Relaxed surfaces of GeSb2Se4 (R-3m)

Miller indices refer to the conventional cell with roughly a = 4.0 Å, c = 38.6 Å. A slab's termination, or an adsorbate's site, needn't be the most stable one. Unless it was free, the lattice is the bulk crystal's, which may come from another functional.

A (0001) slab (GeSb2Se4), relaxed in r2SCAN+rVV10:
7
Lattice="4.0089 0 0 -2.0045 3.4718 0 0 0 24.3545" pbc="T T F"
Se 0 0 7.145
Sb 0 2.315 8.681
Se 2.004 1.157 10.592
Ge 0 0 12.177
Se 0 2.315 13.763
Sb 2.004 1.157 15.674
Se 0 0 17.209

A (0001) slab with CO added as an adsorbate (CGe3OSb6Se12), relaxed in r2SCAN+rVV10 with the first 12 atoms held:
23
Lattice="0 6.9437 0 -6.0134 3.4718 0 0 0 24.3545" pbc="T T F"
Se 0 0 5.895
Se -2.004 3.472 5.895
Se -4.009 6.944 5.895
Sb -4.009 2.315 7.431
Sb 0 2.315 7.431
Sb -2.004 5.786 7.431
Se -2.004 1.157 9.342
Se -4.009 4.629 9.342
Se 0 4.629 9.342
Ge 0 0 10.927
Ge -2.004 3.472 10.927
Ge -4.009 6.944 10.927
Se 0 2.314 12.523
Se -2.003 5.787 12.524
Se -4.007 9.256 12.512
Sb -4.008 4.637 14.435
Sb -6.01 8.1 14.43
Sb -2.005 8.1 14.428
Se -1.995 3.475 15.967
Se -4.008 6.936 15.974
Se -0.006 6.946 15.967
C -4.005 2.972 18.88
O -4.008 4.022 19.288
